Relaxed structures from a DFT study of the aqueous cleavage of the Si-Si bond of Si(SiH3)2(OH)-SiH3 (a cluster model of silicon) by HF; 3 further explicit waters

They can include metastable forms and fragments. Learned potentials proposed many of the starting structures.

The reactants' complex (1 F, 17 H, 4 O and 4 Si atoms, singlet), relaxed in B3LYP-D4 in a continuum of water:
26
pbc="F F F"
O -0.238 -1.207 -0.437
Si -1.296 -0.129 0.295
Si -0.215 1.913 0.754
Si -3.143 0.292 -1.104
Si -1.999 -1.123 2.302
F 2.965 1.023 -1.882
O 0.762 -0.331 -2.741
O 2.026 -1.773 0.985
O 3.47 0.369 0.372
H 0.131 -0.916 -1.321
H 0.262 2.553 -0.501
H -1.164 2.842 1.425
H 0.959 1.711 1.647
H -2.691 0.865 -2.401
H -3.903 -0.956 -1.386
H -4.057 1.268 -0.451
H -2.677 -2.421 2.045
H -0.845 -1.365 3.208
H -2.956 -0.212 2.984
H 2.942 -0.449 0.618
H 1.542 0.211 -2.488
H 0.143 0.292 -3.152
H 1.196 -1.663 0.459
H 2.419 -2.604 0.677
H 3.172 0.752 -0.905
H 3.194 1.057 0.999

The products' complex (1 F, 17 H, 4 O and 4 Si atoms, singlet), relaxed in B3LYP-D4 in a continuum of water:
26
pbc="F F F"
O 0.246 0.93 0.104
Si 0.294 1.273 -1.496
Si -1.656 0.567 -2.623
Si 2.354 0.483 -2.315
Si -0.684 -2.427 0.187
F 0.323 2.91 -1.658
O -1.802 1.057 1.72
O 1.961 0.124 2.09
O -0.25 0.101 3.747
H 0.322 -2.137 -0.861
H -2.859 0.843 -1.794
H -1.581 -0.89 -2.899
H -1.778 1.294 -3.915
H 3.463 0.994 -1.466
H 2.371 -1.001 -2.299
H 2.556 0.952 -3.711
H -1.118 -3.843 0.068
H -0.093 -2.207 1.528
H -1.861 -1.544 0.008
H -1.335 0.704 2.521
H -0.596 0.999 0.658
H -2.47 0.39 1.497
H 2.253 -0.782 1.908
H 0.598 0.091 3.238
H 1.446 0.389 1.293
H -0.106 0.73 4.47
